Relaxed point defects in Ag3Ir4O14 (R-3m)

Each is one defect in a periodic cell, named by the atoms that it adds and removes. Nearby atoms may have rearranged, and its site needn't be the most stable one. Unless it was free, the lattice is the bulk crystal's, which may come from another functional.

One O vacancy (Ag12Ir16O55), relaxed in r2SCAN:
83
Lattice="-7.0456 -4.0678 5.8901 0 8.1356 5.8901 -7.0456 4.0678 -5.8901" pbc="T T T"
Ir -7.046 4.068 -5.877
Ir -7.046 2.038 -2.923
Ir -8.803 5.082 -2.923
Ir -5.288 5.082 -2.923
O -8.42 3.274 -2.425
O -5.671 3.274 -2.425
O -7.046 5.655 -2.425
O -7.046 1.664 -0.997
O -9.127 5.27 -0.997
O -4.964 5.27 -0.997
O -10.757 1.925 -0.42
O -3.334 1.925 -0.42
O -7.046 8.354 -0.42
Ag -8.934 2.978 -0.071
Ag -5.158 2.978 -0.071
Ag -7.046 6.248 -0.071
Ir -7.046 0.013 0.003
Ir -10.557 6.095 0.003
Ir -3.534 6.095 0.003
O -12.728 0.787 1.087
O -8.446 0.781 1.056
O -5.646 0.781 1.056
O -1.364 0.787 1.087
O -10.592 4.499 1.056
O -3.499 4.499 1.056
O -9.192 6.924 1.056
O -4.899 6.924 1.056
O -7.046 10.629 1.087
O -9.176 2.838 2.427
O -4.915 2.838 2.427
O -7.046 6.528 2.427
O -10.575 0.458 2.472
O -3.516 0.458 2.472
O -11.936 2.816 2.472
O -2.155 2.816 2.472
O -8.407 8.929 2.472
O -5.684 8.929 2.472
Ir -7.046 -2.032 2.942
Ir -8.813 1.021 2.942
Ir -5.278 1.021 2.942
Ir -10.568 4.06 2.942
Ir -3.524 4.06 2.942
Ir -8.8 7.122 2.942
Ir -5.291 7.122 2.942
Ir -1.763 7.118 2.942
O -8.405 -0.786 3.434
O -5.686 -0.786 3.434
O -7.046 1.58 3.427
O -11.929 5.318 3.434
O -9.2 5.312 3.427
O -4.891 5.312 3.427
O -2.162 5.318 3.434
O -10.57 7.672 3.434
O -3.522 7.672 3.434
O -7.046 -2.474 4.838
O -9.213 1.239 4.818
O -4.878 1.239 4.818
O -10.579 3.605 4.818
O -3.512 3.605 4.818
O -12.711 7.339 4.838
O -1.38 7.339 4.838
O -8.411 7.359 4.818
O -5.68 7.359 4.818
O -7.046 4.068 5.477
Ag -8.739 -1.035 5.901
Ag -5.352 -1.035 5.901
Ag -7.046 2.052 5.879
Ag -8.791 5.076 5.879
Ag -5.3 5.076 5.879
Ag -12.311 5.153 5.901
Ag -1.78 5.153 5.901
Ag -10.618 8.086 5.901
Ag -3.473 8.086 5.901
O -7.046 0.048 6.318
O -10.526 6.077 6.318
O -3.565 6.077 6.318
O -9.195 2.827 6.945
O -4.896 2.827 6.945
O -7.046 6.55 6.945
O -7.046 2.494 8.337
O -8.408 4.855 8.337
O -5.683 4.855 8.337
Ir -5.282 3.05 8.832
